Relaxed surfaces of ErBiCl6 (Amm2)

Miller indices refer to the conventional cell with roughly a = 8.6 Å, b = 3.9 Å, c = 11.8 Å. A slab's termination, or an adsorbate's site, needn't be the most stable one. Unless it was free, the lattice is the bulk crystal's, which may come from another functional.

A (001) slab (3 Bi, 18 Cl and 3 Er atoms), relaxed in r2SCAN+rVV10 with the first 8 atoms held:
24
Lattice="3.8174 0 0 0 8.4943 0 0 0 31.1047" pbc="T T F"
Cl 1.909 0 13.569
Cl 0 2.622 14.246
Cl 0 5.872 14.246
Er 0 0 15.383
Bi 1.909 4.247 15.611
Cl 1.909 1.516 16.698
Cl 1.909 6.979 16.698
Cl 0 4.247 17.536
Cl 0 0 7.632
Cl 1.909 2.632 8.294
Cl 1.909 5.862 8.294
Er 1.909 0 9.429
Bi 0 4.247 9.675
Cl 0 1.518 10.757
Cl 0 6.976 10.757
Cl 1.909 4.247 11.603
Cl 0 0 19.5
Cl 1.909 2.62 20.189
Cl 1.909 5.874 20.189
Er 1.909 0 21.303
Bi 0 4.247 21.554
Cl 0 1.51 22.646
Cl 0 6.984 22.646
Cl 1.909 4.247 23.477

A (100) slab (4 Bi, 24 Cl and 4 Er atoms), relaxed in r2SCAN+rVV10 with the first 12 atoms held:
32
Lattice="6.2287 0 0 -2.3396 7.2675 0 0 0 32.2686" pbc="T T F"
Cl 3.359 3.087 13.403
Cl 2.189 6.72 13.403
Cl 1.61 0.518 14.509
Cl 0.441 4.152 14.509
Cl 4.741 1.526 16.134
Bi 2.324 2.753 16.134
Cl 3.572 5.16 16.134
Bi 1.154 6.387 16.134
Cl 1.61 0.518 17.759
Cl 0.441 4.152 17.759
Cl 3.359 3.087 18.866
Cl 2.189 6.72 18.866
Cl 4.467 1.897 7.172
Bi 2.157 2.536 8.044
Cl 1.486 0.421 9.115
Cl 0.459 4.207 9.299
Cl 3.411 3.073 10.282
Cl 2.099 6.79 10.401
Er 1.469 4.562 11.829
Er 2.718 0.833 11.947
Cl 0.431 2.127 11.865
Cl -0.848 5.785 11.903
Er 1.548 4.466 20.322
Er 2.639 0.929 20.44
Cl 0.322 2.151 20.366
Cl -0.738 5.76 20.404
Cl 3.269 3.156 21.868
Cl 2.241 6.707 21.986
Cl 1.629 0.573 22.97
Cl 0.316 4.054 23.154
Bi 0.987 6.17 24.225
Cl 3.297 5.531 25.096

A (104) slab (4 Bi, 24 Cl and 4 Er atoms), relaxed in r2SCAN+rVV10 with the first 16 atoms held:
32
Lattice="3.8174 0 0 1.9087 17.9935 0 0 0 28.8215" pbc="T T F"
Cl 3.817 10.009 11.943
Er 3.817 12.859 12.151
Cl 3.817 17.578 12.785
Cl 1.909 14.724 12.894
Cl 3.817 6.941 13.013
Cl 1.909 4.242 13.238
Bi 1.909 8.924 13.766
Cl 1.909 11.862 13.893
Cl 3.817 1.989 14.741
Er 3.817 4.839 14.95
Cl 3.817 9.559 15.584
Cl 1.909 6.704 15.693
Cl 1.909 16.914 15.812
Cl 3.817 14.215 16.037
Bi 1.909 0.904 16.565
Cl 1.909 3.842 16.692
Cl 3.817 2.47 7.67
Cl 1.909 0.084 9.137
Er 1.909 2.906 9.471
Cl 3.817 4.774 9.897
Cl 3.817 14.989 10.193
Cl 1.909 12.274 10.45
Bi 1.909 16.963 10.966
Cl 3.817 1.886 11.17
Cl 1.909 11.954 17.468
Er 1.909 14.799 17.741
Cl 3.817 1.532 18.383
Cl 3.817 16.657 18.509
Cl 1.909 8.845 18.814
Bi 3.817 10.817 19.225
Cl 3.817 13.776 19.487
Cl 1.909 11.274 21.14

A (102) slab (3 Bi, 18 Cl and 3 Er atoms), relaxed in r2SCAN+rVV10 with the first 10 atoms held:
24
Lattice="3.8174 0 0 1.9087 10.3589 0 0 0 30.6872" pbc="T T F"
Cl 1.909 7.368 12.502
Cl 1.909 2.762 13.324
Er 3.817 8.406 13.989
Cl 3.817 0.043 14.2
Cl 3.817 5.605 14.558
Cl 1.909 7.916 15.935
Cl 3.817 2.94 16.418
Bi 1.909 5.054 16.607
Cl 1.909 0.402 17.364
Cl 3.817 6.155 18.185
Cl 3.817 4.15 7.628
Cl 3.817 6.974 9.142
Er 1.909 5.063 9.24
Cl 1.909 2.249 9.68
Cl 3.817 4.536 11.15
Cl 3.817 9.919 11.537
Bi 3.817 1.676 11.736
Er 3.817 1.433 18.849
Cl 1.909 3.429 19.079
Cl 1.909 8.979 19.36
Cl 1.909 0.926 20.806
Bi 3.817 8.373 21.366
Cl 1.909 6.361 21.501
Cl 1.909 9.333 23.083

A (101) slab (4 Bi, 24 Cl and 4 Er atoms), relaxed in r2SCAN+rVV10 with the first 14 atoms held:
32
Lattice="3.8174 0 0 0 14.5865 0 0 0 31.4008" pbc="T T F"
Cl 1.909 2.776 12.808
Cl 1.909 6.396 13.403
Cl 0 9.488 13.619
Cl 1.909 12.126 14.147
Cl 0 0.698 14.545
Cl 0 4.124 15.135
Er 1.909 2.173 15.602
Bi 1.909 9.651 15.734
Cl 0 7.596 16.261
Cl 0 11.216 16.855
Cl 1.909 14.308 17.072
Cl 0 2.359 17.6
Cl 1.909 5.518 17.998
Cl 1.909 8.944 18.588
Cl 0 5.785 7.582
Cl 0 8.953 8.056
Er 1.909 7.193 8.791
Cl 1.909 4.681 10.149
Cl 0 7.33 10.768
Cl 1.909 10.479 10.992
Cl 1.909 13.663 11.402
Er 0 11.924 12.181
Bi 0 4.842 12.271
Er 0 6.982 19.055
Bi 0 14.446 19.154
Cl 1.909 12.604 19.966
Cl 1.909 1.358 20.451
Cl 0 4.5 20.47
Cl 1.909 7.167 21.059
Bi 1.909 4.593 22.564
Cl 0 2.758 23.382
Cl 0 6.085 23.849
